Relaxed structures from a DFT study of the etch step (*Ge)2GeF2 + HF(g) → (*Ge)GeF3 + *GeH (HF breaking the Ge-Ge back bond; once the site has reacted with 1 HF) on Ge(100)-(2×1), with one H on each dimer atom

They can include metastable forms, forms that only their symmetry keeps from distorting, and reference structures, such as a clean host or a free molecule. Many lattices were held, and may come from another functional. Learned potentials proposed many of the starting structures, and made any amorphous part.

A slab (3 F, 56 Ge and 25 H atoms), relaxed in r2SCAN+rVV10 with the first 32 atoms held:
84
Lattice="11.3135 0 0 0 11.3135 0 0 0 25" pbc="T T F"
H 3.677 0.849 6.007
H 9.331 0.846 6
H 4.808 1.98 6.007
H 10.467 1.982 6
H 0.846 3.674 6
H 6.505 3.677 6.007
H 1.982 4.811 6
H 7.637 4.808 6.007
H 3.674 6.503 6
H 9.334 6.505 6.007
H 4.811 7.639 6
H 10.465 7.637 6.007
H 0.849 9.334 6.007
H 6.503 9.331 6
H 1.98 10.465 6.007
H 7.639 10.467 6
Ge 2.828 0 6.937
Ge 8.485 0 6.937
Ge 0 2.828 6.937
Ge 5.657 2.828 6.937
Ge 2.828 5.657 6.937
Ge 8.485 5.657 6.937
Ge 0 8.485 6.937
Ge 5.657 8.485 6.937
Ge 1.414 1.414 8.352
Ge 7.071 1.414 8.352
Ge 4.243 4.243 8.352
Ge 9.899 4.243 8.352
Ge 1.414 7.071 8.352
Ge 7.071 7.071 8.352
Ge 4.243 9.899 8.352
Ge 9.899 9.899 8.352
Ge 11.294 0.018 9.762
Ge 2.825 2.845 9.766
Ge 8.517 2.796 9.763
Ge 0.003 5.644 9.761
Ge 5.63 5.685 9.762
Ge 2.852 8.463 9.764
Ge 8.467 8.49 9.767
Ge 5.671 11.308 9.759
Ge 4.262 1.427 11.133
Ge 7.071 4.241 11.079
Ge 9.875 7.046 11.138
Ge 1.417 9.899 11.096
Ge 1.412 4.247 11.215
Ge 7.066 9.902 11.22
Ge 9.904 1.404 11.268
Ge 4.246 7.077 11.27
Ge 5.712 2.847 12.506
Ge 8.447 5.606 12.519
Ge 0 8.479 12.465
Ge 2.837 11.308 12.473
Ge 0.032 2.839 12.687
Ge 2.79 5.659 12.691
Ge 5.654 8.539 12.705
Ge 8.463 11.283 12.699
Ge 1.489 1.335 14.007
Ge 7.02 1.455 14.039
Ge 4.239 4.123 13.975
Ge 9.858 4.281 14.018
Ge 7.17 7.079 14.002
Ge 1.348 7.168 14.029
Ge 9.987 9.832 14.012
Ge 4.161 9.99 14.054
Ge 5.533 5.755 15.233
Ge 5.127 0.541 15.31
Ge 3.342 2.282 15.294
Ge 10.822 6.15 15.279
Ge 9.078 7.936 15.274
Ge 2.301 9.022 15.314
Ge 0.533 10.791 15.276
Ge 8.545 2.772 15.41
F 4.249 6.862 15.726
H 9.534 1.787 16.071
H 7.803 3.526 16.522
F 6.122 8.894 16.64
H 2.959 2.708 16.727
H 11.17 5.786 16.739
H 8.688 8.3 16.746
H 0.123 11.198 16.711
H 5.481 0.214 16.772
F 6.093 5.233 16.808
H 2.623 8.686 16.779
H 7.008 8.667 16.823

A slab (3 F, 56 Ge and 25 H atoms), relaxed in r2SCAN+rVV10 with the first 32 atoms held:
84
Lattice="11.3135 0 0 0 11.3135 0 0 0 25" pbc="T T F"
H 3.677 0.849 6.007
H 9.331 0.846 6
H 4.808 1.98 6.007
H 10.467 1.982 6
H 0.846 3.674 6
H 6.505 3.677 6.007
H 1.982 4.811 6
H 7.637 4.808 6.007
H 3.674 6.503 6
H 9.334 6.505 6.007
H 4.811 7.639 6
H 10.465 7.637 6.007
H 0.849 9.334 6.007
H 6.503 9.331 6
H 1.98 10.465 6.007
H 7.639 10.467 6
Ge 2.828 0 6.937
Ge 8.485 0 6.937
Ge 0 2.828 6.937
Ge 5.657 2.828 6.937
Ge 2.828 5.657 6.937
Ge 8.485 5.657 6.937
Ge 0 8.485 6.937
Ge 5.657 8.485 6.937
Ge 1.414 1.414 8.352
Ge 7.071 1.414 8.352
Ge 4.243 4.243 8.352
Ge 9.899 4.243 8.352
Ge 1.414 7.071 8.352
Ge 7.071 7.071 8.352
Ge 4.243 9.899 8.352
Ge 9.899 9.899 8.352
Ge 0.014 5.639 9.743
Ge 5.669 0.003 9.78
Ge 11.292 0.019 9.762
Ge 2.826 2.847 9.77
Ge 8.511 2.793 9.763
Ge 5.631 5.679 9.763
Ge 2.854 8.457 9.761
Ge 8.462 8.498 9.765
Ge 7.091 4.259 11.084
Ge 9.912 7.064 11.096
Ge 1.423 9.899 11.085
Ge 4.276 1.467 11.168
Ge 1.389 4.23 11.212
Ge 7.047 9.881 11.242
Ge 9.891 1.396 11.267
Ge 4.237 7.06 11.268
Ge 8.52 5.623 12.463
Ge 0.004 8.487 12.458
Ge 2.842 11.304 12.457
Ge 5.751 2.894 12.563
Ge 0.013 2.825 12.695
Ge 2.742 5.667 12.678
Ge 5.645 8.482 12.727
Ge 8.455 11.275 12.704
Ge 7.224 7.032 13.947
Ge 1.445 1.277 13.987
Ge 4.127 4.089 13.983
Ge 9.86 4.293 14.02
Ge 1.316 7.163 14.04
Ge 9.954 9.796 14.01
Ge 4.144 9.962 14.033
Ge 7.026 1.45 14.066
H 6.511 5.936 14.77
Ge 5.116 0.505 15.29
Ge 3.278 2.199 15.284
Ge 10.795 6.165 15.302
Ge 9.03 7.934 15.296
Ge 2.277 9.021 15.309
Ge 0.486 10.759 15.27
Ge 8.475 2.86 15.424
F 4.686 7.264 15.768
Ge 4.558 5.521 15.91
H 9.416 1.948 16.239
H 7.638 3.697 16.407
H 5.477 0.142 16.747
H 2.925 2.645 16.716
H 11.183 5.787 16.745
H 8.603 8.324 16.726
H 0.097 11.187 16.703
F 3.032 5.476 16.762
H 2.606 8.678 16.772
F 5.689 5.153 17.171

A slab (3 F, 56 Ge and 25 H atoms), relaxed in r2SCAN+rVV10 with the first 32 atoms held:
84
Lattice="11.3135 0 0 0 11.3135 0 0 0 25" pbc="T T F"
H 3.677 0.849 6.007
H 9.331 0.846 6
H 4.808 1.98 6.007
H 10.467 1.982 6
H 0.846 3.674 6
H 6.505 3.677 6.007
H 1.982 4.811 6
H 7.637 4.808 6.007
H 3.674 6.503 6
H 9.334 6.505 6.007
H 4.811 7.639 6
H 10.465 7.637 6.007
H 0.849 9.334 6.007
H 6.503 9.331 6
H 1.98 10.465 6.007
H 7.639 10.467 6
Ge 2.828 0 6.937
Ge 8.485 0 6.937
Ge 0 2.828 6.937
Ge 5.657 2.828 6.937
Ge 2.828 5.657 6.937
Ge 8.485 5.657 6.937
Ge 0 8.485 6.937
Ge 5.657 8.485 6.937
Ge 1.414 1.414 8.352
Ge 7.071 1.414 8.352
Ge 4.243 4.243 8.352
Ge 9.899 4.243 8.352
Ge 1.414 7.071 8.352
Ge 7.071 7.071 8.352
Ge 4.243 9.899 8.352
Ge 9.899 9.899 8.352
Ge 11.29 0.024 9.764
Ge 2.827 2.845 9.766
Ge 8.516 2.798 9.767
Ge 0.008 5.639 9.759
Ge 5.628 5.683 9.763
Ge 2.848 8.464 9.765
Ge 8.471 8.484 9.764
Ge 5.671 11.31 9.757
Ge 4.269 1.433 11.136
Ge 7.07 4.244 11.085
Ge 9.887 7.045 11.134
Ge 1.413 9.901 11.095
Ge 1.412 4.242 11.218
Ge 7.072 9.903 11.207
Ge 9.906 1.413 11.276
Ge 4.233 7.068 11.267
Ge 2.831 0.004 12.466
Ge 5.707 2.86 12.52
Ge 8.462 5.604 12.515
Ge 0.001 8.48 12.467
Ge 0.031 2.853 12.705
Ge 2.775 5.658 12.703
Ge 5.648 8.534 12.677
Ge 8.464 11.282 12.692
Ge 1.498 1.34 14.02
Ge 7.02 1.452 14.035
Ge 4.217 4.121 13.999
Ge 1.313 7.148 14.043
Ge 7.19 7.106 13.969
Ge 9.977 9.824 14.008
Ge 4.155 9.979 14.024
Ge 9.854 4.295 14.05
Ge 5.663 5.673 15.198
Ge 5.135 0.515 15.295
Ge 3.351 2.264 15.331
Ge 10.775 6.183 15.32
Ge 9.037 7.974 15.308
Ge 2.293 9.015 15.286
Ge 0.529 10.784 15.267
Ge 8.646 2.656 15.397
H 9.714 1.592 15.747
F 4.548 6.806 16.059
H 3.226 6.041 16.523
F 6.398 4.959 16.617
F 2.475 5.471 16.604
H 5.516 0.127 16.741
H 8.083 3.207 16.71
H 8.598 8.363 16.735
H 2.647 8.676 16.748
H 0.147 11.159 16.716
H 2.985 2.663 16.771
H 11.113 5.827 16.778

A slab (3 F, 56 Ge and 25 H atoms), relaxed in r2SCAN+rVV10 with the first 32 atoms held:
84
Lattice="11.3135 0 0 0 11.3135 0 0 0 25" pbc="T T F"
H 3.677 0.849 6.007
H 9.331 0.846 6
H 4.808 1.98 6.007
H 10.467 1.982 6
H 0.846 3.674 6
H 6.505 3.677 6.007
H 1.982 4.811 6
H 7.637 4.808 6.007
H 3.674 6.503 6
H 9.334 6.505 6.007
H 4.811 7.639 6
H 10.465 7.637 6.007
H 0.849 9.334 6.007
H 6.503 9.331 6
H 1.98 10.465 6.007
H 7.639 10.467 6
Ge 2.828 0 6.937
Ge 8.485 0 6.937
Ge 0 2.828 6.937
Ge 5.657 2.828 6.937
Ge 2.828 5.657 6.937
Ge 8.485 5.657 6.937
Ge 0 8.485 6.937
Ge 5.657 8.485 6.937
Ge 1.414 1.414 8.352
Ge 7.071 1.414 8.352
Ge 4.243 4.243 8.352
Ge 9.899 4.243 8.352
Ge 1.414 7.071 8.352
Ge 7.071 7.071 8.352
Ge 4.243 9.899 8.352
Ge 9.899 9.899 8.352
Ge 11.291 0.024 9.763
Ge 2.824 2.845 9.765
Ge 8.515 2.801 9.767
Ge 0.004 5.642 9.758
Ge 5.631 5.685 9.763
Ge 2.851 8.464 9.764
Ge 8.472 8.482 9.765
Ge 5.672 11.307 9.758
Ge 4.265 1.431 11.131
Ge 7.074 4.249 11.088
Ge 9.883 7.044 11.14
Ge 1.414 9.9 11.091
Ge 1.407 4.244 11.215
Ge 7.071 9.897 11.209
Ge 9.905 1.414 11.272
Ge 4.243 7.073 11.269
Ge 2.832 0.002 12.463
Ge 5.708 2.855 12.508
Ge 8.461 5.605 12.531
Ge 0.003 8.481 12.462
Ge 0.025 2.856 12.706
Ge 2.776 5.664 12.688
Ge 5.657 8.531 12.696
Ge 8.47 11.276 12.683
Ge 1.488 1.335 14.01
Ge 7.023 1.445 14.017
Ge 4.212 4.115 13.976
Ge 7.199 7.096 14.006
Ge 1.327 7.159 14.033
Ge 9.979 9.822 14.001
Ge 4.151 9.981 14.03
Ge 9.858 4.3 14.065
Ge 5.547 5.744 15.191
Ge 5.139 0.519 15.289
Ge 3.344 2.262 15.31
Ge 10.796 6.192 15.321
Ge 9.057 7.985 15.327
Ge 2.292 9.02 15.295
Ge 0.525 10.786 15.262
Ge 8.586 2.697 15.4
F 4.382 6.908 15.823
H 9.615 1.663 15.911
H 7.888 3.298 16.624
H 5.514 0.149 16.741
H 2.977 2.687 16.747
H 8.641 8.421 16.742
H 0.131 11.175 16.705
F 6.098 5.109 16.776
H 11.205 5.832 16.762
H 2.628 8.69 16.76
H 7.561 5.479 17.293
F 8.462 5.726 17.436
